Relaxed surfaces of Ag2ZnSiS4 (Pc)

Miller indices refer to the conventional cell with roughly a = 6.4 Å, b = 6.6 Å, c = 10.1 Å, beta = 128.9°. A slab's termination, or an adsorbate's site, needn't be the most stable one. Unless it was free, the lattice is the bulk crystal's, which may come from another functional.

A (010) slab with H added as an adsorbate (8 Ag, 1 H, 16 S, 4 Si and 4 Zn atoms, net moment 1 μB), relaxed in r2SCAN with the first 16 atoms held:
33
Lattice="6.4263 0 0 -0.0596 7.9207 0 0 0 25.4138" pbc="T T F"
S 3.734 6.241 5.776
S 4.088 1.809 6.054
Ag 6.011 5.917 6.588
S 1.119 0.068 6.675
Zn 6.204 1.882 6.81
Si 3.283 0.009 6.897
Ag 3.339 4.079 7.048
S 0.741 3.862 7.411
Ag 0.017 0.004 9.03
S 3.825 7.894 8.984
Si 0.028 4.026 9.43
S 4.321 4.119 9.476
S 0.861 5.805 10.25
Zn 3.213 6.023 10.213
Ag 3.136 2.024 10.272
S 0.63 2.224 10.421
S 3.809 6.188 12.488
S 4.092 1.796 12.647
Ag 6.315 6.021 12.633
Zn 0.007 2.031 12.7
Si 3.269 0.036 13.537
S 1.126 0.155 13.506
Ag 3.132 3.951 13.716
S 0.6 3.933 13.871
S 3.893 7.85 15.561
Ag 0.104 0.153 15.938
Si 6.387 4.031 15.939
S 4.23 4.124 15.996
Ag 2.814 2.031 16.31
S 0.789 5.794 16.773
Zn 3.151 5.973 16.99
S 0.524 2.359 17.089
H 3.532 6.451 18.411

A (010) slab with H added as an adsorbate (8 Ag, 1 H, 16 S, 4 Si and 4 Zn atoms, net moment 1 μB), relaxed in r2SCAN with the first 16 atoms held:
33
Lattice="6.4263 0 0 -0.0596 7.9207 0 0 0 25.4138" pbc="T T F"
S 3.734 6.241 5.776
S 4.088 1.809 6.054
Ag 6.011 5.917 6.588
S 1.119 0.068 6.675
Zn 6.204 1.882 6.81
Si 3.283 0.009 6.897
Ag 3.339 4.079 7.048
S 0.741 3.862 7.411
Ag 0.017 0.004 9.03
S 3.825 7.894 8.984
Si 0.028 4.026 9.43
S 4.321 4.119 9.476
S 0.861 5.805 10.25
Zn 3.213 6.023 10.213
Ag 3.136 2.024 10.272
S 0.63 2.224 10.421
S 3.823 6.215 12.469
Ag 6.352 6.075 12.646
S 4.106 1.873 12.656
Zn 0.034 2.05 12.706
Si 3.307 0.091 13.493
S 1.166 0.2 13.577
Ag 3.159 4.016 13.804
S 0.599 3.952 13.926
S 4.105 7.783 15.442
Si 6.39 4.046 15.988
Zn 2.955 5.894 16.073
Ag 0.451 0.275 16.198
S 4.212 3.998 16.169
Ag 2.917 1.836 16.678
S 0.827 5.807 16.847
H 2.091 0.402 17.295
S 0.496 2.511 17.288

A (010) slab with H added as an adsorbate (8 Ag, 1 H, 16 S, 4 Si and 4 Zn atoms, net moment 0.8 μB), relaxed in r2SCAN with the first 16 atoms held:
33
Lattice="6.4263 0 0 -0.0596 7.9207 0 0 0 25.4138" pbc="T T F"
S 3.734 6.241 5.776
S 4.088 1.809 6.054
Ag 6.011 5.917 6.588
S 1.119 0.068 6.675
Zn 6.204 1.882 6.81
Si 3.283 0.009 6.897
Ag 3.339 4.079 7.048
S 0.741 3.862 7.411
Ag 0.017 0.004 9.03
S 3.825 7.894 8.984
Si 0.028 4.026 9.43
S 4.321 4.119 9.476
S 0.861 5.805 10.25
Zn 3.213 6.023 10.213
Ag 3.136 2.024 10.272
S 0.63 2.224 10.421
S 3.876 6.158 12.429
S 4.12 1.793 12.652
Zn 0.034 2.035 12.718
Ag -0.015 5.996 12.68
S 1.22 0.176 13.482
Si 3.297 7.913 13.498
Ag 3.165 3.951 13.737
S 0.459 3.903 14.046
S 4.017 7.672 15.492
Ag 0.068 7.21 15.618
Zn 3.373 5.365 15.88
Ag 3.588 2.24 15.989
Si 0.254 3.943 16.199
S 1.088 1.989 16.743
S 1.338 5.564 17.001
S 4.821 4.036 17.181
H 1.045 2.214 18.071

A (010) slab with H added as an adsorbate (8 Ag, 1 H, 16 S, 4 Si and 4 Zn atoms, net moment 1 μB), relaxed in r2SCAN with the first 16 atoms held:
33
Lattice="6.4263 0 0 -0.0596 7.9207 0 0 0 25.4138" pbc="T T F"
S 3.734 6.241 5.776
S 4.088 1.809 6.054
Ag 6.011 5.917 6.588
S 1.119 0.068 6.675
Zn 6.204 1.882 6.81
Si 3.283 0.009 6.897
Ag 3.339 4.079 7.048
S 0.741 3.862 7.411
Ag 0.017 0.004 9.03
S 3.825 7.894 8.984
Si 0.028 4.026 9.43
S 4.321 4.119 9.476
S 0.861 5.805 10.25
Zn 3.213 6.023 10.213
Ag 3.136 2.024 10.272
S 0.63 2.224 10.421
S 3.82 6.228 12.476
S 4.114 1.873 12.641
Zn 0.054 2.061 12.712
Ag 6.348 6.085 12.653
Si 3.275 0.103 13.48
S 1.133 0.208 13.633
S 0.734 3.975 13.868
Ag 3.301 3.996 13.896
S 4.045 7.859 15.44
Si 0.223 4.029 15.966
Zn 3.176 5.871 16.083
S 4.495 4.056 16.218
Ag 0.206 0.166 16.264
Ag 3.046 1.985 16.332
S 1.073 5.779 16.841
S 0.811 2.425 17.17
H 5.784 0.011 17.758

A (010) slab with H added as an adsorbate (8 Ag, 1 H, 16 S, 4 Si and 4 Zn atoms, net moment 0.8 μB), relaxed in r2SCAN with the first 16 atoms held:
33
Lattice="6.4263 0 0 -0.0596 7.9207 0 0 0 25.4138" pbc="T T F"
S 3.734 6.241 5.776
S 4.088 1.809 6.054
Ag 6.011 5.917 6.588
S 1.119 0.068 6.675
Zn 6.204 1.882 6.81
Si 3.283 0.009 6.897
Ag 3.339 4.079 7.048
S 0.741 3.862 7.411
Ag 0.017 0.004 9.03
S 3.825 7.894 8.984
Si 0.028 4.026 9.43
S 4.321 4.119 9.476
S 0.861 5.805 10.25
Zn 3.213 6.023 10.213
Ag 3.136 2.024 10.272
S 0.63 2.224 10.421
S 3.882 6.16 12.427
S 4.116 1.799 12.65
Zn 0.031 2.039 12.725
Ag -0.001 5.917 12.667
S 1.214 0.159 13.456
Si 3.296 7.916 13.49
Ag 3.165 3.954 13.752
S 0.481 3.871 14.093
Ag 0.004 7.012 15.458
S 4.015 7.692 15.488
Zn 3.39 5.366 15.893
Ag 3.556 2.233 16.012
H 0.589 1.3 16.258
Si 0.285 3.941 16.268
S 1.348 5.605 17.002
S 1.208 2.157 17.106
S 4.82 4.036 17.184

A (010) slab with H added as an adsorbate (8 Ag, 1 H, 16 S, 4 Si and 4 Zn atoms, net moment 0.3 μB), relaxed in RPBE with the first 22 atoms held:
33
Lattice="6.556 0 0 -0.0466 8.1065 0 0 0 25.6908" pbc="T T F"
S 3.825 6.429 5.767
S 4.187 1.834 6.064
Ag 6.146 6.004 6.501
S 1.162 0.062 6.684
Zn 6.352 1.921 6.825
Si 3.359 0.021 6.932
Ag 3.436 4.191 6.997
S 0.747 3.953 7.468
Ag 6.489 8.012 9.023
S 3.899 8.096 9.051
Si 0.025 4.126 9.522
S 4.417 4.233 9.536
Zn 3.297 6.174 10.33
Ag 3.204 2.109 10.397
S 0.879 5.926 10.351
S 0.635 2.306 10.522
S 3.89 6.359 12.668
S 4.18 1.872 12.84
Ag 6.459 6.162 12.794
Zn 0.042 2.121 12.861
Si 3.326 0.072 13.669
S 1.163 0.18 13.655
Ag 3.214 4.004 14.056
S 0.422 4.031 14.283
S 3.991 7.946 15.71
Ag 6.478 7.398 15.82
Zn 3.34 5.588 16.142
Ag 3.607 2.282 16.464
Si 0.179 4.117 16.457
S 1.021 2.188 17.145
S 1.244 5.787 17.249
S 4.844 4.226 17.45
H 0.944 2.507 18.462

A (010) slab with H added as an adsorbate (8 Ag, 1 H, 16 S, 4 Si and 4 Zn atoms, net moment 0.3 μB), relaxed in RPBE with the first 22 atoms held:
33
Lattice="6.556 0 0 -0.0466 8.1065 0 0 0 25.6908" pbc="T T F"
S 3.825 6.429 5.767
S 4.187 1.834 6.064
Ag 6.146 6.004 6.501
S 1.162 0.062 6.684
Zn 6.352 1.921 6.825
Si 3.359 0.021 6.932
Ag 3.436 4.191 6.997
S 0.747 3.953 7.468
Ag 6.489 8.012 9.023
S 3.899 8.096 9.051
Si 0.025 4.126 9.522
S 4.417 4.233 9.536
Zn 3.297 6.174 10.33
Ag 3.204 2.109 10.397
S 0.879 5.926 10.351
S 0.635 2.306 10.522
S 3.89 6.359 12.668
S 4.18 1.872 12.84
Ag 6.459 6.162 12.794
Zn 0.042 2.121 12.861
Si 3.326 0.072 13.669
S 1.163 0.18 13.655
Ag 3.207 4.019 14.057
S 0.414 4.02 14.311
Ag 6.433 7.275 15.714
S 3.988 7.961 15.712
Zn 3.355 5.581 16.156
Ag 3.571 2.289 16.463
Si 0.195 4.129 16.506
H 0.524 1.447 16.752
S 1.248 5.83 17.245
S 1.145 2.401 17.496
S 4.841 4.223 17.453

A (010) slab with H added as an adsorbate (8 Ag, 1 H, 16 S, 4 Si and 4 Zn atoms), relaxed in RPBE with the first 22 atoms held:
33
Lattice="6.556 0 0 -0.0466 8.1065 0 0 0 25.6908" pbc="T T F"
S 3.825 6.429 5.767
S 4.187 1.834 6.064
Ag 6.146 6.004 6.501
S 1.162 0.062 6.684
Zn 6.352 1.921 6.825
Si 3.359 0.021 6.932
Ag 3.436 4.191 6.997
S 0.747 3.953 7.468
Ag 6.489 8.012 9.023
S 3.899 8.096 9.051
Si 0.025 4.126 9.522
S 4.417 4.233 9.536
Zn 3.297 6.174 10.33
Ag 3.204 2.109 10.397
S 0.879 5.926 10.351
S 0.635 2.306 10.522
S 3.89 6.359 12.668
S 4.18 1.872 12.84
Ag 6.459 6.162 12.794
Zn 0.042 2.121 12.861
Si 3.326 0.072 13.669
S 1.163 0.18 13.655
Ag 3.17 3.997 14.082
S 0.566 4.047 14.153
S 4.069 7.958 15.703
Si 6.44 4.122 16.23
S 4.245 4.073 16.448
Zn 2.936 5.995 16.37
Ag 0.153 0.177 16.547
Ag 2.802 1.775 16.867
S 0.75 5.883 17.158
H 1.727 0.292 17.341
S 0.481 2.575 17.523

A (010) slab (8 Ag, 16 S, 4 Si and 4 Zn atoms), relaxed in RPBE with the first 22 atoms held:
32
Lattice="6.556 0 0 -0.0466 8.1065 0 0 0 25.6908" pbc="T T F"
S 3.825 6.429 5.767
S 4.187 1.834 6.064
Ag 6.146 6.004 6.501
S 1.162 0.062 6.684
Zn 6.352 1.921 6.825
Si 3.359 0.021 6.932
Ag 3.436 4.191 6.997
S 0.747 3.953 7.468
Ag 6.489 8.012 9.023
S 3.899 8.096 9.051
Si 0.025 4.126 9.522
S 4.417 4.233 9.536
Zn 3.297 6.174 10.33
Ag 3.204 2.109 10.397
S 0.879 5.926 10.351
S 0.635 2.306 10.522
S 3.89 6.359 12.668
S 4.18 1.872 12.84
Ag 6.459 6.162 12.794
Zn 0.042 2.121 12.861
Si 3.326 0.072 13.669
S 1.163 0.18 13.655
S 0.642 4.042 14.141
Ag 3.234 3.957 14.173
S 3.998 8.012 15.724
Ag 0.174 0.147 16.183
Si 0.054 4.078 16.261
Zn 3.046 5.982 16.368
S 4.414 4.125 16.511
Ag 2.888 1.963 16.684
S 0.88 5.894 17.124
S 0.568 2.378 17.422
